Relaxed structures from a DFT study of In on Si's site in CoSi (P213)

They can include metastable forms and reference structures, such as a clean host or a free molecule. Learned potentials proposed many of the starting structures, and made any amorphous part.

A periodic cell (Co64InSi63), relaxed in PBEsol:
128
Lattice="0 8.7707 8.7707 8.7707 0 8.7707 8.7707 8.7707 0" pbc="T T T"
Co 0.627 0.628 0.627
Co 5.019 5.026 0.641
Co 3.742 2.77 1.417
Co 8.13 7.218 1.547
Co 1.417 3.744 2.769
Co 6.046 3.76 2.79
Co 5.941 8.138 2.829
Co 10.302 8.11 2.818
Si 5.104 5.913 2.89
Si 9.433 10.261 2.87
Co 2.769 1.419 3.743
In 3.689 3.69 3.688
Si 8.081 8.084 3.695
Co 7.208 10.322 3.745
Co 2.79 6.047 3.759
Co 7.236 5.95 3.752
Co 5.025 0.643 5.019
Co 0.64 5.02 5.025
Co 9.415 5.024 5.029
Co 5.028 9.416 5.023
Co 9.395 9.392 5.031
Si 5.911 2.891 5.104
Co 5.099 5.1 5.099
Si 5.905 7.283 5.083
Si 10.278 7.263 5.072
Si 10.251 11.619 5.067
Co 8.136 2.831 5.942
Si 2.89 5.105 5.912
Si 7.282 5.084 5.905
Co 3.752 7.238 5.949
Co 8.141 7.225 5.944
Co 12.52 7.212 5.942
Si 11.651 9.445 5.9
Si 7.262 9.461 5.893
Co 8.125 11.602 5.94
Co 3.758 2.792 6.045
Co 10.32 3.747 7.209
Co 5.949 3.753 7.236
Co 1.546 8.131 7.217
Co 5.943 8.142 7.224
Co 10.325 8.127 7.22
Co 14.707 8.127 7.217
Co 5.941 12.521 7.211
Co 10.33 12.516 7.208
Si 5.082 5.906 7.282
Si 9.46 5.894 7.263
Si 5.072 10.279 7.261
Si 9.458 10.272 7.264
Si 13.853 10.262 7.284
Si 9.456 14.659 7.258
Co 7.216 1.548 8.13
Si 8.082 3.696 8.081
Co 2.829 5.943 8.137
Co 7.224 5.945 8.141
Co 11.601 5.941 8.126
Si 3.694 8.082 8.083
Si 8.084 8.086 8.085
Si 12.466 8.079 8.089
Co 2.817 10.303 8.109
Co 7.22 10.326 8.126
Co 11.589 10.315 8.148
Si 8.088 12.468 8.078
Si 12.464 12.474 8.108
Co 7.217 14.709 8.126
Si 10.26 2.871 9.433
Co 5.023 5.03 9.415
Co 9.391 5.032 9.395
Co 5.031 9.396 9.391
Co 9.406 9.408 9.407
Co 13.792 9.402 9.416
Si 5.9 11.652 9.444
Co 9.415 13.794 9.401
Si 5.892 7.264 9.46
Si 10.27 7.265 9.458
Si 14.657 7.26 9.457
Si 10.278 11.652 9.456
Si 14.657 11.65 9.458
Si 10.27 16.03 9.451
Co 8.108 2.819 10.302
Si 7.261 5.073 10.278
Si 11.617 5.068 10.252
Co 3.745 7.21 10.321
Co 8.126 7.221 10.325
Co 12.514 7.209 10.331
Si 2.87 9.434 10.26
Si 7.264 9.459 10.271
Si 11.651 9.457 10.279
Si 16.029 9.453 10.271
Co 8.148 11.59 10.314
Co 12.516 11.603 10.327
Si 11.649 13.844 10.28
Si 7.284 13.855 10.26
Co 5.94 8.126 11.601
Co 10.314 8.149 11.589
Si 5.067 10.252 11.617
Si 13.842 10.281 11.649
Co 10.327 12.518 11.602
Co 14.705 12.52 11.602
Si 9.458 14.659 11.649
Si 9.444 5.902 11.651
Si 9.456 10.28 11.651
Si 13.841 14.662 11.651
Co 7.211 5.943 12.52
Si 8.077 8.09 12.467
Si 12.472 8.109 12.465
Co 7.208 10.332 12.515
Co 11.602 10.328 12.517
Si 8.108 12.466 12.473
Si 12.469 12.471 12.47
Si 16.835 12.468 12.468
Co 11.602 14.707 12.519
Si 12.467 16.837 12.467
Co 9.4 9.417 13.793
Si 10.279 11.65 13.843
Si 14.66 11.652 13.842
Co 13.794 13.795 13.794
Si 14.657 16.039 13.842
Si 10.26 7.285 13.854
Co 8.125 7.218 14.708
Si 7.258 9.458 14.658
Si 11.648 9.459 14.658
Co 12.518 11.603 14.706
Si 11.651 13.843 14.661
Si 16.037 13.843 14.658
Si 9.451 10.272 16.029
Si 13.842 14.659 16.038
Si 12.467 12.469 16.836
Si 16.848 16.85 16.848
